Relaxed crystal structures

BaGdO3 (R-3c), relaxed in r2SCAN+rVV10:
{"group": "R-3c", "cell": {"a": 6.2, "c": 14.883}, "sites": [["Ba", "6a", 0, 0, 0.25], ["Gd", "6b", 0, 0, 0], ["O", "18e", 0.4359, 0, 0.25]]}

Sr3EuO4 (Cmmm), relaxed in r2SCAN+rVV10:
{"group": "Cmmm", "cell": {"a": 7.239, "b": 10.234, "c": 3.613}, "sites": [["Sr", "2a", 0, 0, 0], ["Sr", "4f", 0.25, 0.25, 0.5], ["Eu", "2b", 0.5, 0, 0], ["O", "4h", 0.2539, 0, 0.5], ["O", "4i", 0, 0.252, 0]]}

LaEuMg4 (F-43m), relaxed in r2SCAN+rVV10:
{"group": "F-43m", "cell": {"a": 8.798}, "sites": [["La", "4a", 0, 0, 0], ["Eu", "4c", 0.25, 0.25, 0.25], ["Mg", "16e", 0.6256, 0.6256, 0.6256]]}

LaMg3 (Fm-3m), no spin, relaxed in r2SCAN+rVV10:
{"group": "Fm-3m", "cell": {"a": 7.479}, "sites": [["La", "4a", 0, 0, 0], ["Mg", "4b", 0.5, 0.5, 0.5], ["Mg", "8c", 0.25, 0.25, 0.25]]}

Eu2Y (I4/mmm), relaxed in r2SCAN+rVV10:
{"group": "I4/mmm", "cell": {"a": 3.79, "c": 15.676}, "sites": [["Eu", "4e", 0, 0, 0.345], ["Y", "2a", 0, 0, 0]]}

Eu2Y (P63/mmc), relaxed in r2SCAN+rVV10:
{"group": "P6_3/mmc", "cell": {"a": 3.766, "c": 18.196}, "sites": [["Y", "2c", "1/3", "2/3", 0.25], ["Eu", "4f", "1/3", "2/3", 0.5856]]}

CaGdMg2 (P4/mmm), relaxed in r2SCAN+rVV10:
{"group": "P4/mmm", "cell": {"a": 3.869, "c": 7.857}, "sites": [["Ca", "1a", 0, 0, 0], ["Gd", "1b", 0, 0, 0.5], ["Mg", "2h", 0.5, 0.5, 0.261]]}

CaGdMg2 (Fm-3m), relaxed in r2SCAN+rVV10:
{"group": "Fm-3m", "cell": {"a": 7.764}, "sites": [["Ca", "4a", 0, 0, 0], ["Gd", "4b", 0.5, 0.5, 0.5], ["Mg", "8c", 0.25, 0.25, 0.25]]}

Ca3EuO4 (P4/mmm), relaxed in r2SCAN+rVV10:
{"group": "P4/mmm", "cell": {"a": 3.432, "c": 9.702}, "sites": [["Ca", "1a", 0, 0, 0], ["Ca", "2h", 0.5, 0.5, 0.2442], ["Eu", "1b", 0, 0, 0.5], ["O", "1c", 0.5, 0.5, 0], ["O", "1d", 0.5, 0.5, 0.5], ["O", "2g", 0, 0, 0.2433]]}

Ca3EuO4 (R-3m), relaxed in r2SCAN+rVV10:
{"group": "R-3m", "cell": {"a": 3.417, "c": 33.729}, "sites": [["Eu", "3a", 0, 0, 0], ["Ca", "3b", 0, 0, 0.5], ["Ca", "6c", 0, 0, 0.2478], ["O", "6c", 0, 0, 0.126], ["O", "6c", 0, 0, 0.3782]]}
